Relaxed structures: P4/mmm TiAl(101) on Pnma Mg2SiO4(100)

4 cells of TiAl(101) on 2 of Mg2SiO4(100), with [1-1-1] along [010]; the film is strained by +4.7% and −2.9% in the plane and −0.1% along its normal. The learned potential PET-MAD placed the film on the substrate, for up to three pairs of terminations. DFT then relaxed up to 6 Å on each side of the interface, with the rest of the substrate held and the rest of the film rigid, and the same atoms of each slab alone.

The interface (20 Al, 32 Mg, 64 O, 16 Si and 20 Ti atoms), relaxed in r2SCAN+rVV10:
152
Lattice="0 5.9408 0 -9.4787 0 0 0 0 44.8" pbc="T T F"
Mg -7.301 4.458 7.119
Mg -2.562 4.458 7.119
O -8.155 0.153 7.333
O -3.416 0.153 7.333
O -8.153 2.82 7.335
O -3.414 2.82 7.335
Si -7.503 1.486 8.007
Si -2.764 1.486 8.007
O -5.915 1.486 8.165
O -1.175 1.486 8.165
O -6.012 4.456 8.511
O -1.272 4.456 8.511
Mg -4.775 0.046 8.995
Mg -0.036 0.046 8.995
Mg -4.774 2.926 8.995
Mg -0.035 2.926 8.995
O -8.211 1.485 9.527
O -3.471 1.485 9.527
O -8.364 4.456 9.911
O -3.624 4.456 9.911
Si -6.756 4.456 10.016
Si -2.016 4.456 10.016
O -6.049 3.16 10.7
O -1.31 3.16 10.7
O -6.048 5.751 10.703
O -1.308 5.751 10.703
Mg -7.089 1.485 11.246
Mg -2.35 1.485 11.246
Mg -9.43 4.456 11.816
Mg -4.69 4.456 11.816
O -8.416 0.187 12.422
O -3.677 0.187 12.422
O -8.416 2.784 12.422
O -3.677 2.784 12.422
Si -9.132 1.485 13.125
O -6.008 1.485 13.15
Si -4.392 1.485 13.125
O -1.268 1.485 13.15
O -5.793 4.456 13.527
O -1.053 4.456 13.527
Mg -7.109 0 14.076
Mg -2.37 0 14.076
Mg -7.109 2.97 14.076
Mg -2.37 2.97 14.076
O -8.425 1.485 14.625
O -3.686 1.485 14.625
O -8.21 4.456 15.002
Si -5.087 4.456 15.027
O -3.471 4.456 15.002
Si -0.347 4.456 15.027
O -5.802 3.157 15.73
O -1.063 3.157 15.73
O -5.802 5.754 15.73
O -1.063 5.754 15.73
Mg -4.78 1.485 16.338
Mg -0.041 1.485 16.338
Mg -7.15 4.456 16.872
Mg -2.41 4.456 16.872
O -8.172 0.187 17.48
O -3.432 0.187 17.48
O -8.172 2.784 17.48
O -3.432 2.784 17.48
Si -7.456 1.485 18.183
O -5.841 1.485 18.207
Si -2.717 1.485 18.183
O -1.101 1.485 18.207
O -6.056 4.456 18.585
O -1.316 4.456 18.585
Mg -4.739 0 19.134
Mg 0 0 19.134
Mg -4.739 2.97 19.134
Mg 0 2.97 19.134
O -8.162 1.485 19.683
O -3.423 1.485 19.683
O -8.377 4.456 20.06
Si -6.762 4.456 20.085
O -3.638 4.456 20.06
Si -2.022 4.456 20.085
O -6.046 3.157 20.788
O -1.307 3.157 20.788
O -6.046 5.754 20.788
O -1.307 5.754 20.788
Mg -7.063 1.489 21.38
Mg -2.32 1.485 21.389
Mg -9.462 4.448 21.962
Mg -4.709 4.466 21.957
O -8.437 0.195 22.5
O -3.659 0.182 22.489
O -8.405 2.792 22.48
O -3.691 2.786 22.528
Si -9.126 1.511 23.182
Si -4.383 1.465 23.189
O -5.994 1.487 23.265
O -1.256 1.485 23.276
O -1.076 4.333 23.739
O -5.781 4.595 23.751
Mg -7.097 3.034 24.2
Mg -2.416 2.967 24.219
Mg -7.169 5.932 24.156
Mg -2.364 5.874 24.219
O -3.638 1.433 24.677
O -8.362 1.527 24.661
O -8.235 4.479 25.023
O -3.486 4.424 25.126
Si -0.34 4.461 25.235
Si -5.082 4.446 25.257
O -5.762 3.068 25.749
O -1.009 5.839 25.756
O -0.928 3.169 26.119
Mg -9.43 1.419 26.23
Mg -4.714 1.558 26.24
O -5.646 5.723 26.175
Ti -1.033 3.042 28.245
Ti -5.772 5.817 28.249
Al -0.956 0.003 28.529
Al -3.341 1.465 28.64
Al -5.739 2.85 28.602
Al -8.13 4.371 28.606
Ti -3.416 4.465 28.595
Ti -8.098 1.43 28.82
Al -4.016 0.025 30.843
Ti -1.627 1.511 30.84
Ti -6.382 4.425 30.805
Al -1.642 4.492 30.799
Ti -8.749 0.007 30.946
Al -6.342 1.474 30.879
Al -8.777 3.007 30.881
Ti -3.994 3.01 30.916
Al -7.048 0.058 33.165
Ti -2.309 0.058 33.165
Al -9.418 1.543 33.165
Ti -4.678 1.543 33.165
Ti -7.048 3.028 33.165
Al -2.309 3.028 33.165
Ti -9.418 4.513 33.165
Al -4.678 4.513 33.165
Ti -5.372 0.082 35.445
Ti -7.741 1.567 35.445
Ti -0.632 3.052 35.445
Ti -3.002 4.537 35.445
Al -0.618 0.073 35.468
Al -2.988 1.558 35.468
Al -5.357 3.043 35.468
Al -7.727 4.529 35.468
Ti -8.379 0.083 37.707
Ti -1.27 1.568 37.707
Ti -3.639 3.053 37.707
Ti -6.009 4.538 37.707
Al -3.661 0.128 37.815
Al -6.031 1.613 37.815
Al -8.401 3.099 37.815
Al -1.292 4.584 37.815

The strained slab of P4/mmm TiAl(101) alone (20 Al and 20 Ti atoms), relaxed in r2SCAN+rVV10:
40
Lattice="0 5.9408 0 -9.4787 0 0 0 0 22.4" pbc="T T F"
Al -3.314 1.448 6.551
Al -5.684 2.933 6.551
Al -8.053 4.418 6.551
Al -0.944 5.903 6.551
Ti -5.707 0.015 6.661
Ti -8.075 1.498 6.661
Ti -0.966 2.984 6.661
Ti -3.336 4.47 6.661
Ti -8.719 0.027 8.906
Al -3.99 0.04 8.892
Al -6.36 1.525 8.892
Ti -1.61 1.512 8.906
Al -8.73 3.01 8.892
Ti -3.98 2.998 8.906
Ti -6.35 4.483 8.906
Al -1.621 4.495 8.892
Al -7.031 0.071 11.198
Ti -2.291 0.071 11.198
Al -9.4 1.556 11.198
Ti -4.661 1.556 11.198
Ti -7.031 3.041 11.198
Al -2.291 3.041 11.198
Ti -9.4 4.526 11.198
Al -4.661 4.526 11.198
Ti -5.354 0.095 13.479
Al -0.601 0.086 13.501
Ti -7.724 1.58 13.479
Al -2.97 1.571 13.501
Al -5.34 3.056 13.501
Ti -0.615 3.065 13.479
Al -7.71 4.542 13.501
Ti -2.984 4.55 13.479
Ti -8.361 0.096 15.74
Ti -1.252 1.581 15.74
Ti -3.622 3.066 15.74
Ti -5.992 4.551 15.74
Al -3.644 0.141 15.848
Al -6.014 1.626 15.848
Al -8.383 3.111 15.848
Al -1.274 4.597 15.848
